Relaxed surfaces of H7Pd8 (Fm-3m)

Miller indices refer to the conventional cell with roughly a = 8.2 Å. A slab's termination, or an adsorbate's site, needn't be the most stable one. Unless it was free, the lattice is the bulk crystal's, which may come from another functional.

A (111) slab (28 H and 32 Pd atoms), relaxed in RPBE with the first 22 atoms held:
60
Lattice="5.8604 0 0 0 10.1506 0 0 0 23.8501" pbc="T T F"
Pd 1.464 0.845 10.728
Pd 4.396 0.845 10.728
Pd 0 3.384 10.729
Pd 2.93 3.385 10.728
Pd 1.466 5.921 10.728
Pd 4.394 5.921 10.728
Pd 0 8.46 10.728
Pd 2.93 8.459 10.729
H 0 1.692 11.925
H 1.465 4.229 11.925
H 4.395 4.229 11.925
H 2.93 6.767 11.925
H 1.465 9.305 11.925
H 4.395 9.305 11.925
Pd 0 0 13.121
Pd 1.464 2.538 13.122
Pd 4.396 2.538 13.122
Pd 0 5.074 13.122
Pd 2.93 5.075 13.121
Pd 1.466 7.614 13.122
Pd 4.394 7.614 13.122
Pd 2.93 10.149 13.122
H 1.423 0.808 7.473
H 4.437 0.808 7.473
H 0 8.483 7.48
H 2.93 5.038 7.67
H 0 5.056 7.68
Pd 0 1.677 8.25
Pd 2.93 1.64 8.287
Pd 0 6.792 8.341
Pd 1.445 9.301 8.26
Pd 4.416 9.301 8.26
Pd 1.46 4.279 8.391
Pd 4.401 4.279 8.391
Pd 2.93 6.739 8.362
H 1.467 2.558 8.963
H 4.393 2.558 8.963
H 1.512 7.607 9.059
H 4.348 7.607 9.059
H 2.93 9.97 9.136
H 0 0.006 10.032
H 2.93 3.335 13.914
H 2.93 8.24 14.129
H 0 4.007 14.581
H 1.355 0.752 14.681
H 4.505 0.752 14.681
Pd 2.93 6.747 15.451
Pd 0 6.756 15.463
Pd 1.481 9.27 15.512
Pd 4.38 9.27 15.512
Pd 2.93 1.639 15.559
Pd 0 1.707 15.564
Pd 1.496 4.216 15.569
Pd 4.364 4.216 15.569
H 1.494 5.952 16.164
H 4.367 5.952 16.164
H 0 8.409 16.164
H 1.478 2.551 16.308
H 4.382 2.551 16.308
H 2.93 10.078 16.293

A (111) slab with H added as an adsorbate (29 H and 32 Pd atoms), relaxed in RPBE with the first 41 atoms held:
61
Lattice="5.8604 0 0 0 10.1506 0 0 0 23.8501" pbc="T T F"
H 1.478 2.551 6.292
H 4.382 2.551 6.292
H 2.93 10.078 6.307
H 1.494 5.952 6.436
H 4.367 5.952 6.436
H 0 8.409 6.436
Pd 2.93 1.639 7.041
Pd 0 1.707 7.036
Pd 1.496 4.216 7.031
Pd 4.364 4.216 7.031
Pd 2.93 6.747 7.149
Pd 0 6.756 7.137
Pd 1.481 9.27 7.088
Pd 4.38 9.27 7.088
H 1.355 0.752 7.919
H 4.505 0.752 7.919
H 0 4.007 8.019
H 2.93 8.24 8.471
H 2.93 3.335 8.686
Pd 0 0 9.479
Pd 1.464 2.538 9.478
Pd 4.396 2.538 9.478
Pd 0 5.074 9.478
Pd 2.93 5.075 9.479
Pd 1.466 7.614 9.478
Pd 4.394 7.614 9.478
Pd 2.93 10.149 9.478
H 0 1.692 10.675
H 1.465 4.229 10.675
H 4.395 4.229 10.675
H 2.93 6.767 10.675
H 1.465 9.305 10.675
H 4.395 9.305 10.675
Pd 1.464 0.845 11.872
Pd 4.396 0.845 11.872
Pd 0 3.384 11.871
Pd 2.93 3.385 11.872
Pd 1.466 5.921 11.872
Pd 4.394 5.921 11.872
Pd 0 8.46 11.872
Pd 2.93 8.459 11.871
H 4.482 7.512 12.624
H 5.858 10.134 12.613
H 2.922 10.137 12.685
H 1.421 2.595 13.624
H 4.425 2.584 13.586
Pd 1.453 4.303 14.209
Pd 4.394 4.283 14.216
Pd 2.922 6.764 14.221
Pd 5.848 6.785 14.25
Pd 2.923 1.701 14.277
Pd 5.852 1.669 14.344
Pd 1.448 9.306 14.409
Pd 4.39 9.298 14.437
H 2.931 5.074 14.916
H 5.848 5.088 14.925
H 1.508 7.57 14.933
H 4.316 7.564 15.018
H 1.528 0.834 15.082
H 4.314 0.831 15.094
H 5.858 9.222 15.309

A (111) slab with H added as an adsorbate (29 H and 32 Pd atoms), relaxed in RPBE with the first 41 atoms held:
61
Lattice="5.8604 0 0 0 10.1506 0 0 0 23.8501" pbc="T T F"
H 1.478 2.551 6.292
H 4.382 2.551 6.292
H 2.93 10.078 6.307
H 1.494 5.952 6.436
H 4.367 5.952 6.436
H 0 8.409 6.436
Pd 2.93 1.639 7.041
Pd 0 1.707 7.036
Pd 1.496 4.216 7.031
Pd 4.364 4.216 7.031
Pd 2.93 6.747 7.149
Pd 0 6.756 7.137
Pd 1.481 9.27 7.088
Pd 4.38 9.27 7.088
H 1.355 0.752 7.919
H 4.505 0.752 7.919
H 0 4.007 8.019
H 2.93 8.24 8.471
H 2.93 3.335 8.686
Pd 0 0 9.479
Pd 1.464 2.538 9.478
Pd 4.396 2.538 9.478
Pd 0 5.074 9.478
Pd 2.93 5.075 9.479
Pd 1.466 7.614 9.478
Pd 4.394 7.614 9.478
Pd 2.93 10.149 9.478
H 0 1.692 10.675
H 1.465 4.229 10.675
H 4.395 4.229 10.675
H 2.93 6.767 10.675
H 1.465 9.305 10.675
H 4.395 9.305 10.675
Pd 1.464 0.845 11.872
Pd 4.396 0.845 11.872
Pd 0 3.384 11.871
Pd 2.93 3.385 11.872
Pd 1.466 5.921 11.872
Pd 4.394 5.921 11.872
Pd 0 8.46 11.872
Pd 2.93 8.459 11.871
H 2.931 0.022 12.653
H 0.002 10.097 12.681
H 1.457 7.183 13.205
H 4.377 7.187 13.209
H 1.445 2.573 13.611
H 4.375 2.574 13.611
Pd 1.449 4.288 14.218
Pd 4.384 4.289 14.217
Pd 2.913 1.673 14.308
Pd 5.841 1.672 14.335
Pd 2.914 6.806 14.312
Pd 5.847 6.799 14.28
Pd 1.445 9.306 14.365
Pd 4.38 9.303 14.367
H 2.917 5.048 14.928
H 5.846 5.046 14.938
H 1.449 0.807 15.105
H 4.373 0.805 15.105
H 2.912 8.499 15.081
H 5.846 8.485 15.075

A (111) slab with H added as an adsorbate (29 H and 32 Pd atoms), relaxed in RPBE with the first 41 atoms held:
61
Lattice="5.8604 0 0 0 10.1506 0 0 0 23.8501" pbc="T T F"
H 1.423 0.808 6.223
H 4.437 0.808 6.223
H 0 8.483 6.23
H 2.93 5.038 6.42
H 0 5.056 6.43
Pd 2.93 1.64 7.037
Pd 0 1.677 7
Pd 1.445 9.301 7.01
Pd 4.416 9.301 7.01
Pd 1.46 4.279 7.141
Pd 4.401 4.279 7.141
Pd 2.93 6.739 7.112
Pd 0 6.792 7.091
H 1.467 2.558 7.713
H 4.393 2.558 7.713
H 1.512 7.607 7.809
H 4.348 7.607 7.809
H 2.93 9.97 7.886
H 0 0.006 8.782
Pd 1.464 0.845 9.478
Pd 4.396 0.845 9.478
Pd 0 3.384 9.479
Pd 2.93 3.385 9.478
Pd 1.466 5.921 9.478
Pd 4.394 5.921 9.478
Pd 0 8.46 9.478
Pd 2.93 8.459 9.479
H 0 1.692 10.675
H 1.465 4.229 10.675
H 4.395 4.229 10.675
H 2.93 6.767 10.675
H 1.465 9.305 10.675
H 4.395 9.305 10.675
Pd 0 0 11.871
Pd 1.464 2.538 11.872
Pd 4.396 2.538 11.872
Pd 0 5.074 11.872
Pd 2.93 5.075 11.871
Pd 1.466 7.614 11.872
Pd 4.394 7.614 11.872
Pd 2.93 10.149 11.872
H 1.523 0.921 12.705
H 4.337 0.921 12.705
H 2.93 8.176 12.961
H 2.93 3.781 13.221
H 0 3.89 13.257
Pd 0 6.713 14.181
Pd 2.93 6.758 14.213
Pd 0 1.707 14.331
Pd 2.93 1.664 14.303
Pd 1.478 4.197 14.317
Pd 4.383 4.197 14.317
Pd 1.444 9.286 14.333
Pd 4.416 9.286 14.333
H 1.481 5.956 14.909
H 4.379 5.956 14.909
H 0 8.297 14.915
H 0 0.075 15.018
H 2.93 10.138 15.025
H 1.474 2.492 15.065
H 4.387 2.492 15.065

A (111) slab with H added as an adsorbate (29 H and 32 Pd atoms), relaxed in RPBE with the first 41 atoms held:
61
Lattice="5.8604 0 0 0 10.1506 0 0 0 23.8501" pbc="T T F"
H 1.478 2.551 6.292
H 4.382 2.551 6.292
H 2.93 10.078 6.307
H 1.494 5.952 6.436
H 4.367 5.952 6.436
H 0 8.409 6.436
Pd 2.93 1.639 7.041
Pd 0 1.707 7.036
Pd 1.496 4.216 7.031
Pd 4.364 4.216 7.031
Pd 2.93 6.747 7.149
Pd 0 6.756 7.137
Pd 1.481 9.27 7.088
Pd 4.38 9.27 7.088
H 1.355 0.752 7.919
H 4.505 0.752 7.919
H 0 4.007 8.019
H 2.93 8.24 8.471
H 2.93 3.335 8.686
Pd 0 0 9.479
Pd 1.464 2.538 9.478
Pd 4.396 2.538 9.478
Pd 0 5.074 9.478
Pd 2.93 5.075 9.479
Pd 1.466 7.614 9.478
Pd 4.394 7.614 9.478
Pd 2.93 10.149 9.478
H 0 1.692 10.675
H 1.465 4.229 10.675
H 4.395 4.229 10.675
H 2.93 6.767 10.675
H 1.465 9.305 10.675
H 4.395 9.305 10.675
Pd 1.464 0.845 11.872
Pd 4.396 0.845 11.872
Pd 0 3.384 11.871
Pd 2.93 3.385 11.872
Pd 1.466 5.921 11.872
Pd 4.394 5.921 11.872
Pd 0 8.46 11.872
Pd 2.93 8.459 11.871
H 0 0.033 12.6
H 1.616 7.404 12.938
H 4.245 7.404 12.938
H 1.49 2.623 13.537
H 4.371 2.623 13.537
H 2.93 10.075 13.583
Pd 1.463 4.296 14.213
Pd 4.397 4.296 14.213
Pd 2.93 6.814 14.223
Pd 0 1.722 14.313
Pd 2.93 1.683 14.299
Pd 1.456 9.333 14.34
Pd 4.404 9.333 14.34
Pd 0 6.813 14.402
H 0 5.091 14.921
H 2.93 5.099 14.871
H 1.388 0.814 15.091
H 4.473 0.814 15.091
H 0 8.471 15.093
H 0 6.785 15.95

A (111) slab (28 H and 32 Pd atoms), relaxed in RPBE with the first 41 atoms held:
60
Lattice="5.8604 0 0 0 10.1506 0 0 0 23.8501" pbc="T T F"
H 1.478 2.551 6.292
H 4.382 2.551 6.292
H 2.93 10.078 6.307
H 1.494 5.952 6.436
H 4.367 5.952 6.436
H 0 8.409 6.436
Pd 2.93 1.639 7.041
Pd 0 1.707 7.036
Pd 1.496 4.216 7.031
Pd 4.364 4.216 7.031
Pd 2.93 6.747 7.149
Pd 0 6.756 7.137
Pd 1.481 9.27 7.088
Pd 4.38 9.27 7.088
H 1.355 0.752 7.919
H 4.505 0.752 7.919
H 0 4.007 8.019
H 2.93 8.24 8.471
H 2.93 3.335 8.686
Pd 0 0 9.479
Pd 1.464 2.538 9.478
Pd 4.396 2.538 9.478
Pd 0 5.074 9.478
Pd 2.93 5.075 9.479
Pd 1.466 7.614 9.478
Pd 4.394 7.614 9.478
Pd 2.93 10.149 9.478
H 0 1.692 10.675
H 1.465 4.229 10.675
H 4.395 4.229 10.675
H 2.93 6.767 10.675
H 1.465 9.305 10.675
H 4.395 9.305 10.675
Pd 1.464 0.845 11.872
Pd 4.396 0.845 11.872
Pd 0 3.384 11.871
Pd 2.93 3.385 11.872
Pd 1.466 5.921 11.872
Pd 4.394 5.921 11.872
Pd 0 8.46 11.872
Pd 2.93 8.459 11.871
H 0.001 10.103 12.607
H 2.935 10.101 12.722
H 4.372 7.641 13.539
H 4.39 2.577 13.613
H 1.431 2.594 13.669
Pd 1.457 4.308 14.217
Pd 4.406 4.287 14.199
Pd 2.931 6.741 14.189
Pd 2.914 1.693 14.313
Pd 0.027 6.813 14.254
Pd 4.366 9.332 14.291
Pd 5.846 1.678 14.354
Pd 1.444 9.303 14.386
H 2.943 5.067 14.92
H 5.85 5.098 14.914
H 1.582 7.573 14.924
H 1.463 0.825 15.102
H 4.359 0.813 15.107
H 5.786 8.683 15.075

A (111) slab (28 H and 32 Pd atoms), relaxed in RPBE with the first 41 atoms held:
60
Lattice="5.8604 0 0 0 10.1506 0 0 0 23.8501" pbc="T T F"
H 1.423 0.808 6.223
H 4.437 0.808 6.223
H 0 8.483 6.23
H 2.93 5.038 6.42
H 0 5.056 6.43
Pd 2.93 1.64 7.037
Pd 0 1.677 7
Pd 1.445 9.301 7.01
Pd 4.416 9.301 7.01
Pd 1.46 4.279 7.141
Pd 4.401 4.279 7.141
Pd 2.93 6.739 7.112
Pd 0 6.792 7.091
H 1.467 2.558 7.713
H 4.393 2.558 7.713
H 1.512 7.607 7.809
H 4.348 7.607 7.809
H 2.93 9.97 7.886
H 0 0.006 8.782
Pd 1.464 0.845 9.478
Pd 4.396 0.845 9.478
Pd 0 3.384 9.479
Pd 2.93 3.385 9.478
Pd 1.466 5.921 9.478
Pd 4.394 5.921 9.478
Pd 0 8.46 9.478
Pd 2.93 8.459 9.479
H 0 1.692 10.675
H 1.465 4.229 10.675
H 4.395 4.229 10.675
H 2.93 6.767 10.675
H 1.465 9.305 10.675
H 4.395 9.305 10.675
Pd 0 0 11.871
Pd 1.464 2.538 11.872
Pd 4.396 2.538 11.872
Pd 0 5.074 11.872
Pd 2.93 5.075 11.871
Pd 1.466 7.614 11.872
Pd 4.394 7.614 11.872
Pd 2.93 10.149 11.872
H 1.456 0.9 12.844
H 4.405 0.9 12.844
H 2.93 8.198 12.945
H 0 3.948 13.28
H 2.93 3.854 13.257
Pd 0 6.787 14.203
Pd 2.93 6.768 14.218
Pd 1.475 9.314 14.249
Pd 4.386 9.314 14.249
Pd 0 1.693 14.285
Pd 2.93 1.683 14.297
Pd 1.47 4.214 14.337
Pd 4.391 4.214 14.337
H 1.47 5.983 14.902
H 4.39 5.983 14.902
H 0 8.469 14.895
H 2.93 10.133 15.005
H 1.438 2.478 15.051
H 4.423 2.478 15.051
